Relaxed point defects in SrLaSbSe4 (Pnma)

Each is one defect in a periodic cell, named by the atoms that it adds and removes. Nearby atoms may have rearranged, and its site needn't be the most stable one. Unless it was free, the lattice is the bulk crystal's, which may come from another functional.

One interstitial Sr atom (La12Sb12Se48Sr13, charge +2), loosely relaxed in r2SCAN+rVV10:
85
Lattice="12.0948 0 0 0 12.778 0 0 0 15.2621" pbc="T T T"
Se 10.09 5.323 0.018
Se 1.985 3.183 0.067
Se 1.983 7.474 0.061
Se 2.132 11.715 0.295
Se 5.299 3.201 1.444
Se 5.287 7.441 1.442
La 7.383 1.091 1.508
La 7.372 9.548 1.515
Se 5.405 11.713 1.491
La 7.369 5.325 1.55
Sb 11.178 3.288 1.662
Sb 11.17 7.361 1.662
Sr 3.238 1.03 2.388
Sr 3.21 5.317 2.391
Sr 3.234 9.619 2.388
Sb 11.347 11.723 2.458
Se 8.932 3.207 3.079
Se 8.932 7.439 3.084
Se 0.135 5.321 3.202
Se 8.87 11.711 3.228
Se 0.141 1.139 3.419
Se 0.139 9.521 3.414
Se 6.153 1.079 4.461
Se 6.14 5.327 4.453
Se 6.152 9.58 4.462
Se 2.898 3.189 4.659
Se 2.897 7.46 4.656
Se 2.915 11.714 4.7
Sr 9.202 5.322 5.396
Sr 9.192 1.088 5.455
Sr 9.191 9.559 5.458
Sb 5.24 3.191 5.986
Sb 5.238 7.457 5.988
Sb 5.26 11.714 5.993
La 1.379 1.071 6.246
Se 11.373 3.21 6.215
La 1.341 5.327 6.167
Se 11.371 7.444 6.215
La 1.376 9.58 6.246
Se 11.389 11.716 6.27
Se 7.997 3.183 7.516
Se 7.997 7.452 7.517
Se 8.007 11.708 7.547
Se 4.013 1.073 7.803
Se 4.004 5.334 7.762
Se 4.011 9.589 7.803
Se 0.638 1.115 9.099
La 10.659 3.216 9.065
Se 0.649 5.326 9.056
La 10.66 7.439 9.066
Se 0.636 9.541 9.108
La 10.673 11.721 9.126
Sb 6.746 1.097 9.26
Sb 6.759 5.33 9.304
Sb 6.749 9.568 9.262
Sr 2.841 3.231 9.861
Sr 2.839 7.424 9.862
Sr 2.746 11.718 9.931
Se 9.096 1.107 10.587
Se 9.122 5.327 10.622
Se 9.102 9.553 10.59
Se 5.811 11.71 10.833
Se 5.875 3.218 10.85
Se 5.876 7.429 10.851
Se 11.928 11.738 11.878
Se 11.893 3.309 12.038
Se 11.889 7.318 12.036
Se 3.114 1.123 12.192
Se 3.08 5.325 12.244
Se 3.114 9.53 12.194
Sr 8.439 11.724 12.62
Sr 8.733 3.184 12.875
Sr 8.724 7.47 12.866
Sb 0.852 1.375 13.423
Sb 0.868 9.216 13.436
Sb 0.829 5.303 13.654
La 4.647 3.227 13.794
La 4.648 7.433 13.791
Se 6.608 1.062 13.86
Se 6.741 5.329 13.898
Se 6.608 9.598 13.862
La 4.553 11.721 13.866
Sr 11.426 11.685 14.706
Se 9.863 1.353 15.11
Se 9.846 9.266 15.119

One interstitial Sr atom (La12Sb12Se48Sr13, charge +1, atomic moments summing to 0.5 μB), loosely relaxed in r2SCAN+rVV10:
85
Lattice="12.0948 0 0 0 12.778 0 0 0 15.2621" pbc="T T T"
Se 1.973 3.295 0.083
Se 1.963 7.396 0.06
Se 2.193 11.701 0.266
Sr 11.352 11.702 0.281
Se 5.326 3.197 1.421
Se 5.314 7.445 1.414
La 7.441 1.083 1.473
La 7.378 5.323 1.465
La 7.439 9.552 1.474
Se 5.462 11.709 1.485
Sb 11.203 3.331 1.576
Sb 11.194 7.317 1.584
Sr 3.189 5.318 2.32
Sr 3.296 1.067 2.352
Sr 3.296 9.577 2.357
Se 8.95 3.224 3.021
Se 8.946 7.422 3.029
Se 9.206 11.712 2.98
Se 0.102 5.325 3.147
Se 0.315 1.596 3.263
Se 0.311 9.061 3.253
Sb 11.965 11.721 3.313
Se 6.151 1.078 4.433
Se 6.151 9.581 4.43
Se 6.183 5.328 4.452
Se 2.844 11.714 4.63
Se 2.964 3.229 4.675
Se 2.962 7.421 4.671
Sr 9.151 1.094 5.38
Sr 9.22 5.322 5.364
Sr 9.146 9.555 5.383
Sb 5.263 3.228 5.989
Sb 5.258 7.419 5.995
Sb 5.28 11.711 5.983
La 1.356 1.118 6.171
Se 11.359 3.222 6.243
La 1.346 5.329 6.174
Se 11.356 7.434 6.243
La 1.353 9.533 6.168
Se 11.31 11.717 6.312
Se 8.036 3.176 7.526
Se 8.035 7.456 7.527
Se 7.949 11.708 7.486
Se 3.978 1.06 7.754
Se 3.983 5.338 7.776
Se 3.975 9.601 7.753
Se 0.619 1.041 9.077
La 10.653 3.191 9.102
Se 0.631 5.324 9.07
La 10.654 7.463 9.103
Se 0.616 9.613 9.078
La 10.623 11.72 9.208
Sb 6.723 1.1 9.268
Sb 6.749 5.333 9.278
Sb 6.726 9.567 9.27
Sr 2.782 3.198 9.892
Sr 2.777 7.458 9.895
Sr 2.816 11.716 9.865
Se 9.05 1.09 10.613
Se 9.099 5.326 10.603
Se 9.056 9.568 10.614
Se 5.827 3.211 10.819
Se 5.829 7.437 10.819
Se 5.83 11.709 10.828
Se 11.877 3.204 12.033
Se 11.877 7.43 12.033
Se 3.024 1.06 12.21
Se 3.04 5.324 12.213
Se 3.027 9.589 12.216
Se 11.732 11.73 12.215
Sr 8.56 11.724 12.8
Sr 8.705 3.224 12.877
Sr 8.705 7.429 12.873
Sb 0.723 1.21 13.466
Sb 0.751 9.366 13.51
Sb 0.794 5.301 13.642
Se 6.581 1.083 13.837
La 4.573 3.207 13.781
Se 6.623 5.326 13.832
La 4.58 7.449 13.771
Se 6.585 9.574 13.838
La 4.582 11.72 13.829
Se 9.834 1.319 14.968
Se 9.836 9.315 14.969
Se 9.955 5.319 15.081

One interstitial La atom (La13Sb12Se48Sr12, charge +3), loosely relaxed in r2SCAN+rVV10:
85
Lattice="12.0948 0 0 0 12.778 0 0 0 15.2621" pbc="T T T"
Se 1.979 3.193 0.019
Se 2.165 7.245 0.182
Se 2.179 11.931 0.181
La 0.536 9.596 0.651
Se 5.304 3.193 1.397
Se 5.434 7.456 1.421
La 7.484 9.577 1.436
Se 5.438 11.702 1.42
La 7.388 1.095 1.51
La 7.389 5.288 1.508
Sb 11.227 3.203 1.635
Sb 11.146 7.026 1.82
Sb 11.142 12.158 1.827
Sr 3.323 1.046 2.417
Sr 3.313 5.338 2.411
Sr 3.635 9.579 2.689
Se 8.982 3.193 3.044
Se 8.937 7.39 3.099
Se 8.934 11.772 3.099
Se 0.172 1.222 3.233
Se 0.168 5.178 3.232
Se 0.165 9.587 3.431
Se 6.181 1.095 4.437
Se 6.181 5.299 4.436
Se 6.262 9.587 4.45
Se 2.926 3.193 4.663
Se 2.958 7.412 4.704
Se 2.959 11.75 4.704
Sr 9.208 1.097 5.444
Sr 9.208 5.285 5.443
Sr 9.316 9.581 5.371
Sb 5.3 3.192 5.974
Sb 5.311 7.423 6.03
Sb 5.311 11.739 6.032
La 1.409 1.078 6.236
Se 11.419 3.194 6.224
La 1.41 5.31 6.235
Se 11.428 7.403 6.182
La 1.399 9.582 6.183
Se 11.426 11.766 6.183
Se 8.044 3.187 7.522
Se 8.04 7.452 7.494
Se 8.041 11.703 7.496
Se 4.074 9.587 7.742
Se 4.081 1.055 7.775
Se 4.078 5.344 7.776
La 10.691 7.443 9.04
Se 0.677 9.582 9.036
La 10.693 11.72 9.043
Se 0.697 1.085 9.088
La 10.715 3.193 9.103
Se 0.695 5.299 9.087
Sb 6.825 1.058 9.3
Sb 6.823 5.33 9.301
Sb 6.812 9.582 9.288
Sr 2.879 7.432 9.83
Sr 2.882 11.737 9.828
Sr 2.884 3.196 9.885
Se 9.175 1.058 10.624
Se 9.173 5.33 10.622
Se 9.158 9.582 10.582
Se 5.933 3.191 10.849
Se 5.917 7.436 10.838
Se 5.917 11.721 10.837
Se 11.913 7.379 11.885
Se 11.913 11.777 11.892
Se 11.899 3.19 12.115
Se 3.198 9.585 12.059
Se 3.122 1.075 12.216
Se 3.122 5.314 12.217
Sr 8.777 3.197 12.831
Sb 0.733 9.574 12.824
Sr 8.799 7.483 12.861
Sr 8.803 11.685 12.865
Sb 0.881 1.166 13.611
Sb 0.876 5.213 13.607
La 4.684 3.196 13.743
La 4.683 7.435 13.773
Se 6.669 9.583 13.807
La 4.69 11.738 13.77
Se 6.762 1.075 13.855
Se 6.76 5.319 13.856
Se 9.93 9.58 14.972
Se 10.048 1.025 15.223
Se 10.052 5.368 15.221

One interstitial La atom (La13Sb12Se48Sr12, charge +2, atomic moments summing to 0.5 μB), loosely relaxed in r2SCAN+rVV10:
85
Lattice="12.0948 0 0 0 12.778 0 0 0 15.2621" pbc="T T T"
Se 2.06 3.196 0.164
Se 2.192 7.261 0.235
Se 2.198 11.911 0.237
La 0.534 9.59 0.361
Se 5.376 3.192 1.441
Se 5.443 7.447 1.437
La 7.452 9.583 1.449
Se 5.443 11.717 1.435
La 7.421 1.084 1.518
La 7.419 5.298 1.519
Sb 11.27 3.199 1.623
Sb 11.19 7.09 1.812
Sb 11.191 12.089 1.814
Sr 3.32 1.074 2.389
Sr 3.314 5.311 2.384
Sr 3.56 9.58 2.607
Se 9.011 3.193 3.045
Se 8.972 7.425 3.098
Se 8.975 11.74 3.097
Se 0.172 1.175 3.239
Se 0.168 5.222 3.238
Se 0.274 9.59 3.268
Se 6.205 1.087 4.452
Se 6.206 5.307 4.452
Se 6.246 9.588 4.454
Se 2.938 3.194 4.662
Se 2.979 7.419 4.691
Se 2.979 11.746 4.691
Sr 9.236 1.086 5.426
Sr 9.236 5.297 5.427
Sr 9.286 9.581 5.409
Sb 5.309 3.192 5.98
Sb 5.314 7.427 6.025
Sb 5.313 11.735 6.027
La 1.413 1.069 6.213
Se 11.426 3.195 6.209
La 1.413 5.319 6.212
Se 11.438 7.438 6.195
La 1.415 9.583 6.155
Se 11.438 11.731 6.196
Se 8.057 3.184 7.499
Se 8.07 7.459 7.516
Se 8.073 11.695 7.519
Se 4.056 1.063 7.763
Se 4.053 5.338 7.763
Se 4.079 9.588 7.756
Se 0.707 1.102 9.059
La 10.713 3.191 9.089
Se 0.704 5.281 9.057
La 10.712 7.422 9.089
Se 0.692 9.581 9.051
La 10.715 11.742 9.092
Sb 6.815 1.076 9.298
Sb 6.811 5.313 9.297
Sb 6.831 9.584 9.304
Sr 2.879 3.195 9.896
Sr 2.9 7.426 9.851
Sr 2.903 11.742 9.85
Se 9.137 1.085 10.61
Se 9.134 5.301 10.605
Se 9.191 9.583 10.624
Se 5.926 7.425 10.842
Se 5.927 11.732 10.842
Se 5.912 3.191 10.851
Se 11.813 7.075 11.974
Se 11.815 12.076 11.984
Se 11.892 3.19 12.136
Se 3.175 9.583 12.104
Se 3.103 1.086 12.238
Se 3.105 5.303 12.239
Sb 0.561 9.571 12.478
Sr 8.773 3.196 12.861
Sr 8.774 7.457 12.881
Sr 8.775 11.712 12.883
Sb 0.836 1.178 13.624
Sb 0.837 5.202 13.622
La 4.652 3.196 13.802
La 4.657 7.435 13.785
Se 6.638 9.584 13.805
La 4.658 11.736 13.781
Se 6.743 1.08 13.868
Se 6.742 5.312 13.869
Se 9.856 9.584 14.981
Se 10.059 1.054 15.229
Se 10.06 5.342 15.231

One interstitial Sb atom (La12Sb13Se48Sr12, charge +5), relaxed in r2SCAN+rVV10:
85
Lattice="12.0948 0 0 0 12.778 0 0 0 15.2621" pbc="T T T"
Se 1.891 3.228 0.098
Se 1.928 7.394 0.089
Se 1.996 11.708 0.072
La 7.508 1.127 1.381
Se 5.313 3.19 1.403
La 7.387 5.32 1.426
Se 5.322 7.452 1.418
La 7.498 9.517 1.401
Se 5.354 11.725 1.549
Sb 11.325 3.25 1.627
Sb 11.314 7.401 1.623
Sb 11.31 11.712 1.593
Sr 3.007 1.155 2.094
Sr 3.021 9.481 2.096
Sr 3.168 5.32 2.254
Se 8.966 11.713 2.92
Se 8.954 3.22 2.966
Se 8.966 7.41 2.964
Se 0.075 1.088 3.187
Se 0.121 5.319 3.191
Se 0.093 9.576 3.183
Se 6.407 1.339 4.3
Se 6.341 9.362 4.336
Se 2.783 11.695 4.312
Sb 5.372 11.742 4.318
Se 6.175 5.33 4.459
Se 2.959 3.164 4.616
Se 2.955 7.468 4.614
Sr 9.384 1.081 5.196
Sr 9.353 9.557 5.205
Sr 9.288 5.314 5.301
Sb 5.238 3.354 6.007
Sb 5.222 7.283 6.018
La 1.331 1.071 6.067
La 1.374 5.322 6.093
La 1.32 9.554 6.067
Se 11.414 3.193 6.179
Se 11.401 7.444 6.174
Se 11.345 11.703 6.241
Sb 5.457 11.693 7.165
Se 8.092 11.724 7.358
Se 8.066 3.247 7.527
Se 8.06 7.383 7.513
Se 4.055 5.32 7.693
Se 4.035 0.96 7.811
Se 3.977 9.684 7.829
Se 0.728 1.077 8.982
Se 0.726 5.321 8.998
Se 0.722 9.554 8.991
La 10.723 3.209 9.081
La 10.715 7.429 9.077
Sb 6.953 5.316 9.242
La 10.767 11.71 9.17
Sb 6.888 1.24 9.464
Sb 6.874 9.395 9.472
Sr 2.736 3.208 10.067
Sr 2.734 7.437 10.072
Sr 2.714 11.712 10.065
Se 9.192 5.323 10.645
Se 9.205 1.077 10.675
Se 9.197 9.568 10.668
Se 5.858 11.706 10.731
Se 5.879 3.23 10.847
Se 5.886 7.407 10.861
Se 11.968 3.191 12.001
Se 11.964 7.449 12.002
Se 11.962 11.701 12.02
Se 3.102 1.081 12.278
Se 3.098 5.321 12.297
Se 3.105 9.566 12.279
Sr 8.899 3.2 12.966
Sr 8.893 7.452 12.97
Sr 8.905 11.709 12.99
Sb 0.74 1.084 13.572
Sb 0.708 5.328 13.556
Sb 0.749 9.561 13.574
La 4.619 11.717 13.736
Se 6.707 1.031 13.797
La 4.663 3.201 13.797
Se 6.744 5.325 13.808
La 4.656 7.445 13.806
Se 6.701 9.624 13.814
Se 10.129 1.086 15.091
Se 10.099 5.324 15.125
Se 10.115 9.576 15.104

One interstitial Sb atom (La12Sb13Se48Sr12, charge +3), loosely relaxed in r2SCAN+rVV10:
85
Lattice="12.0948 0 0 0 12.778 0 0 0 15.2621" pbc="T T T"
Se 1.995 3.193 0.043
Se 2.137 7.341 0.192
Se 2.141 11.819 0.193
Sb 0.494 9.584 0.508
Se 5.316 3.194 1.408
Se 5.408 7.448 1.425
Se 5.408 11.713 1.424
La 7.397 1.086 1.508
La 7.401 5.299 1.509
La 7.445 9.58 1.478
Sb 11.224 3.196 1.641
Sb 11.191 7.107 1.817
Sb 11.187 12.065 1.817
Sr 3.303 1.048 2.411
Sr 3.302 5.335 2.413
Sr 3.467 9.58 2.552
Se 8.977 3.192 3.046
Se 8.951 7.415 3.091
Se 8.948 11.751 3.091
Se 0.165 1.183 3.236
Se 0.162 5.208 3.237
Se 0.182 9.585 3.284
Se 6.186 1.086 4.438
Se 6.182 5.306 4.437
Se 6.212 9.586 4.43
Se 2.929 3.192 4.667
Se 2.954 7.425 4.685
Se 2.954 11.739 4.684
Sr 9.219 1.089 5.427
Sr 9.219 5.294 5.425
Sr 9.256 9.582 5.39
Sb 5.295 3.191 5.982
Sb 5.3 7.435 6.005
Sb 5.298 11.726 6.007
La 1.404 1.068 6.224
Se 11.421 3.194 6.222
La 1.406 5.319 6.223
Se 11.426 7.438 6.167
La 1.408 9.582 6.174
Se 11.426 11.729 6.167
Se 8.05 3.19 7.526
Se 8.045 7.449 7.5
Se 8.046 11.705 7.502
Se 4.064 9.588 7.748
Se 4.071 1.066 7.774
Se 4.071 5.33 7.774
La 10.695 7.448 9.044
Se 0.687 9.58 9.049
La 10.696 11.715 9.044
Se 0.691 1.074 9.084
La 10.714 3.194 9.102
Se 0.692 5.311 9.085
Sb 6.823 1.065 9.304
Sb 6.823 5.323 9.304
Sb 6.818 9.583 9.292
Sr 2.892 7.43 9.832
Sr 2.888 11.739 9.834
Sr 2.876 3.195 9.894
Se 9.178 1.062 10.626
Se 9.176 5.328 10.627
Se 9.165 9.583 10.592
Se 5.928 3.191 10.849
Se 5.916 7.442 10.844
Se 5.915 11.716 10.845
Se 11.899 7.382 11.947
Se 11.909 11.774 11.942
Se 11.931 3.192 12.116
Se 3.18 9.583 12.101
Se 3.118 1.068 12.238
Se 3.119 5.325 12.235
Sr 8.814 3.196 12.875
Sr 8.806 7.471 12.875
Sb 0.728 9.579 12.897
Sr 8.806 11.702 12.873
Sb 0.867 1.169 13.627
Sb 0.869 5.219 13.626
La 4.688 3.199 13.756
La 4.703 7.438 13.78
Se 6.696 9.585 13.822
La 4.704 11.734 13.778
Se 6.76 1.077 13.855
Se 6.762 5.319 13.855
Se 9.893 9.593 14.988
Se 10.057 1.036 15.222
Se 10.061 5.358 15.22

One interstitial Sb atom (La12Sb13Se48Sr12, charge +4, atomic moments summing to 0.7 μB), relaxed in r2SCAN+rVV10:
85
Lattice="12.0948 0 0 0 12.778 0 0 0 15.2621" pbc="T T T"
Se 1.951 3.224 0.073
Se 1.955 7.41 0.074
Se 1.985 11.708 0.086
La 7.489 1.128 1.404
Se 5.33 3.199 1.4
La 7.404 5.321 1.412
Se 5.331 7.444 1.402
La 7.483 9.518 1.411
Se 5.345 11.717 1.529
Sb 11.321 3.246 1.621
Sb 11.314 7.407 1.617
Sb 11.304 11.712 1.605
Sr 3.025 1.147 2.113
Sr 3.029 9.493 2.115
Sr 3.175 5.32 2.242
Se 8.984 3.237 2.95
Se 8.945 11.712 2.94
Se 8.983 7.404 2.951
Se 0.075 1.08 3.188
Se 0.14 5.326 3.176
Se 0.079 9.571 3.184
Se 6.381 1.406 4.339
Sb 5.439 11.72 4.348
Se 6.352 9.257 4.352
Se 2.826 11.704 4.359
Se 6.179 5.33 4.463
Se 2.951 3.176 4.609
Se 2.951 7.462 4.61
Sr 9.367 1.092 5.2
Sr 9.351 9.549 5.21
Sr 9.292 5.318 5.294
Sb 5.23 3.347 5.999
Sb 5.222 7.292 6.01
La 1.336 1.069 6.067
La 1.373 5.323 6.103
La 1.328 9.566 6.068
Se 11.411 3.195 6.18
Se 11.405 7.447 6.178
Se 11.355 11.708 6.218
Sb 5.46 11.692 7.201
Se 8.137 11.725 7.361
Se 8.07 3.248 7.528
Se 8.067 7.38 7.519
Se 4.005 5.313 7.726
Se 4.027 0.988 7.81
Se 3.967 9.656 7.832
Se 0.711 1.078 8.979
Se 0.699 5.323 9.011
Se 0.698 9.558 8.985
La 10.714 3.21 9.085
La 10.706 7.432 9.083
Sb 6.937 5.315 9.236
La 10.755 11.713 9.155
Sb 6.893 1.243 9.456
Sb 6.88 9.397 9.465
Sr 2.744 3.21 10.043
Sr 2.742 7.438 10.042
Sr 2.708 11.711 10.049
Se 9.176 5.322 10.646
Se 9.202 1.078 10.685
Se 9.194 9.57 10.678
Se 5.855 11.705 10.726
Se 5.888 3.224 10.848
Se 5.888 7.413 10.853
Se 11.962 3.19 12.005
Se 11.958 7.45 12.006
Se 11.952 11.705 12.018
Se 3.097 1.076 12.266
Se 3.109 5.323 12.269
Se 3.097 9.571 12.269
Sr 8.896 3.201 12.977
Sr 8.895 7.449 12.976
Sr 8.9 11.712 13
Sb 0.74 1.085 13.568
Sb 0.731 5.324 13.555
Sb 0.743 9.556 13.569
La 4.615 11.717 13.738
Se 6.701 1.03 13.807
La 4.657 3.199 13.792
Se 6.735 5.326 13.799
La 4.651 7.447 13.793
Se 6.698 9.62 13.812
Se 10.102 1.073 15.097
Se 10.094 5.323 15.104
Se 10.096 9.58 15.101

One interstitial Sb atom (La12Sb13Se48Sr12, charge +2, atomic moments summing to 0.6 μB), relaxed in r2SCAN+rVV10:
85
Lattice="12.0948 0 0 0 12.778 0 0 0 15.2621" pbc="T T T"
Sb 0.522 9.589 0.017
Se 2.058 3.189 0.16
Se 2.142 7.379 0.177
Se 2.148 11.795 0.173
Se 5.366 3.192 1.435
Se 5.397 7.442 1.426
Se 5.398 11.718 1.425
La 7.437 1.075 1.508
La 7.438 5.307 1.507
La 7.421 9.579 1.47
Sb 11.218 3.199 1.625
Sb 11.284 7.318 1.913
Sb 11.28 11.86 1.908
Sr 3.287 1.057 2.394
Sr 3.284 5.326 2.392
Sr 3.349 9.58 2.455
Se 8.981 3.191 3.06
Se 8.958 7.449 3.091
Se 8.958 11.714 3.088
Se 0.158 1.088 3.265
Se 0.155 5.304 3.267
Se 0.14 9.583 3.352
Se 6.202 1.066 4.442
Se 6.2 5.325 4.44
Se 6.211 9.586 4.431
Se 2.943 3.193 4.652
Se 2.957 7.452 4.676
Se 2.958 11.712 4.678
Sr 9.253 1.068 5.403
Sr 9.254 5.314 5.402
Sr 9.274 9.581 5.405
Sb 5.304 3.192 5.971
Sb 5.305 7.445 5.986
Sb 5.304 11.716 5.988
La 1.41 1.066 6.2
Se 11.427 3.193 6.207
La 1.41 5.322 6.2
Se 11.438 7.453 6.237
La 1.411 9.582 6.218
Se 11.439 11.715 6.239
Se 8.07 3.189 7.501
Se 8.065 7.46 7.519
Se 8.068 11.694 7.522
Se 4.063 1.083 7.754
Se 4.063 5.315 7.752
Se 4.073 9.588 7.773
Se 0.702 1.084 9.068
La 10.72 3.195 9.092
Se 0.704 5.302 9.069
La 10.695 7.423 9.105
La 10.696 11.739 9.107
Se 0.697 9.58 9.158
Sb 6.82 1.094 9.3
Sb 6.819 5.295 9.299
Sb 6.838 9.583 9.285
Sr 2.944 7.406 9.831
Sr 2.942 11.765 9.833
Sr 2.866 3.196 9.906
Se 9.15 1.101 10.626
Se 9.146 5.289 10.625
Se 9.179 9.582 10.629
Se 5.898 3.191 10.841
Se 5.937 7.424 10.844
Se 5.938 11.733 10.844
Se 11.788 7.11 12.041
Se 11.803 12.041 12.038
Se 11.949 3.193 12.124
Se 3.175 9.585 12.113
Se 3.103 1.077 12.252
Se 3.101 5.316 12.252
Sb 0.586 9.578 12.459
Sr 8.76 7.445 12.885
Sr 8.765 11.726 12.883
Sr 8.877 3.197 12.971
Sb 0.838 1.194 13.67
Sb 0.831 5.194 13.665
La 4.668 3.197 13.789
La 4.685 7.429 13.773
Se 6.659 9.585 13.81
La 4.689 11.746 13.769
Se 6.752 1.09 13.864
Se 6.748 5.305 13.863
Se 9.846 9.587 14.925
Se 10.097 1.101 15.236
Se 10.096 5.284 15.232

Se in place of one Sr atom (La12Sb12Se49Sr11, charge +2), loosely relaxed in r2SCAN+rVV10:
84
Lattice="12.0948 0 0 0 12.778 0 0 0 15.2621" pbc="T T T"
Se 2.032 7.59 0.099
Se 1.822 11.716 0.079
Se 1.899 2.941 0.208
Se 5.313 3.216 1.388
Se 5.349 7.459 1.441
Se 5.296 11.692 1.403
La 7.291 1.052 1.532
La 7.397 5.313 1.5
La 7.404 9.609 1.507
Sb 11.125 3.378 1.552
Sb 11.16 11.609 1.582
Se 2.252 1.123 1.705
Sb 11.357 7.477 1.734
Sr 3.26 9.621 2.387
Sr 3.331 5.294 2.452
Se 8.973 3.161 3.045
Se 9.005 7.455 3.007
Se 0.351 1.124 3.098
Se 0.191 5.35 3.132
Se 8.97 11.756 3.058
Se 0.143 9.562 3.179
Se 6.216 5.325 4.442
Se 6.23 9.591 4.446
Se 6.249 1.074 4.489
Se 2.979 11.719 4.64
Se 2.99 3.199 4.673
Se 2.958 7.463 4.658
Sr 9.274 5.325 5.36
Sr 9.289 9.582 5.354
Sr 9.187 1.062 5.483
Sb 5.285 11.716 5.943
Sb 5.288 3.189 5.972
Sb 5.304 7.458 5.996
Se 11.466 3.147 6.137
Se 11.47 11.764 6.14
La 1.527 1.063 6.175
La 1.436 5.312 6.185
Se 11.453 7.456 6.19
La 1.442 9.604 6.19
Se 8.114 3.222 7.547
Se 8.07 7.447 7.51
Se 8.111 11.677 7.548
Se 4.103 1.079 7.813
Se 4.076 5.359 7.796
Se 4.081 9.555 7.802
Se 0.731 1.069 9.079
La 10.747 3.19 9.073
Se 0.709 5.327 9.084
La 10.719 7.445 9.066
Se 0.705 9.564 9.097
La 10.749 11.719 9.073
Sb 6.851 1.062 9.307
Sb 6.841 5.323 9.288
Sb 6.84 9.589 9.296
Sr 2.894 3.194 9.914
Sr 2.922 7.447 9.883
Sr 2.891 11.719 9.905
Se 9.208 1.067 10.629
Se 9.191 5.318 10.623
Se 9.205 9.582 10.632
Se 5.938 3.184 10.858
Se 5.949 7.448 10.864
Se 5.933 11.714 10.854
Se 11.92 3.254 12.084
Se 11.943 11.666 12.055
Se 11.883 7.408 12.157
Se 3.123 9.58 12.246
Se 3.077 1.057 12.276
Se 3.084 5.315 12.297
Sr 8.727 7.442 12.832
Sr 8.834 3.182 12.914
Sr 8.852 11.726 12.918
Sb 0.659 1.006 13.471
Sb 0.744 5.378 13.544
Sb 0.855 9.538 13.627
Se 6.739 1.053 13.849
La 4.72 3.161 13.778
Se 6.719 5.325 13.839
La 4.667 7.464 13.801
La 4.694 11.722 13.796
Se 6.758 9.583 13.855
Se 10.063 1.031 15.129
Se 10.007 5.221 15.136
Se 10.12 9.739 15.165

Se in place of one Sr atom (La12Sb12Se49Sr11, charge -2), loosely relaxed in r2SCAN+rVV10:
84
Lattice="12.0948 0 0 0 12.778 0 0 0 15.2621" pbc="T T T"
Se 2.045 7.356 0.179
Se 2.099 11.109 0.203
Se 2.74 0.624 0.556
Se 5.342 3.243 1.436
Se 5.393 7.422 1.433
La 7.498 9.524 1.431
La 7.295 1.051 1.538
La 7.435 5.313 1.454
Se 5.485 11.581 1.485
Sb 11.244 3.134 1.74
Sb 11.38 7.441 1.686
Sb 11.307 11.755 1.748
Sr 3.224 5.276 2.329
Sr 3.394 9.553 2.471
Se 9.025 7.425 3.027
Se 8.99 11.677 3.017
Se 8.937 3.205 3.053
Se 0.152 5.311 3.231
Se 0.164 9.587 3.228
Se 12.093 1.061 3.312
Se 6.294 1.067 4.539
Se 6.236 5.332 4.469
Se 6.23 9.557 4.467
Se 2.976 3.188 4.638
Se 2.977 11.726 4.63
Se 2.976 7.418 4.662
Sr 9.343 1.056 5.347
Sr 9.3 9.572 5.338
Sr 9.294 5.321 5.358
Sb 5.26 3.189 5.961
Sb 5.323 7.456 5.995
Sb 5.244 11.734 5.977
La 1.445 1.062 6.098
Se 11.451 3.209 6.233
La 1.432 5.312 6.177
Se 11.438 7.453 6.212
La 1.429 9.59 6.156
Se 11.445 11.7 6.236
Se 8.136 3.192 7.543
Se 8.073 7.456 7.494
Se 8.13 11.694 7.549
Se 4.027 1.052 7.765
Se 4.02 5.339 7.815
Se 4.012 9.57 7.792
Se 0.688 1.076 9.027
Se 0.67 9.581 9.036
La 10.716 3.202 9.14
Se 0.662 5.353 9.064
La 10.669 7.47 9.09
La 10.722 11.717 9.147
Sb 6.843 1.079 9.295
Sb 6.809 5.327 9.309
Sb 6.803 9.632 9.307
Sr 2.818 3.224 9.908
Sr 2.834 7.464 9.913
Sr 2.812 11.715 9.915
Se 9.116 9.602 10.649
Se 9.148 1.072 10.68
Se 9.138 5.33 10.655
Se 5.884 3.188 10.823
Se 5.891 7.45 10.828
Se 5.87 11.739 10.83
Se 11.86 7.541 11.937
Se 11.926 3.255 12.064
Se 11.931 11.736 12.074
Se 3.087 1.101 12.178
Se 3.11 5.337 12.223
Se 3.103 9.585 12.2
Sr 8.893 3.203 13.017
Sr 8.844 7.459 12.959
Sr 8.89 11.716 13.021
Sb 0.667 9.575 13.38
Sb 0.77 5.372 13.568
Se 6.723 1.065 13.849
Sb 0.946 1.288 13.766
La 4.643 3.159 13.828
Se 6.702 5.321 13.811
La 4.616 7.456 13.805
Se 6.701 9.573 13.804
La 4.617 11.747 13.875
Se 10.068 5.339 15.134
Se 10.088 9.566 15.102
Se 9.98 1.098 15.232
Se 1.901 3.493 15.227
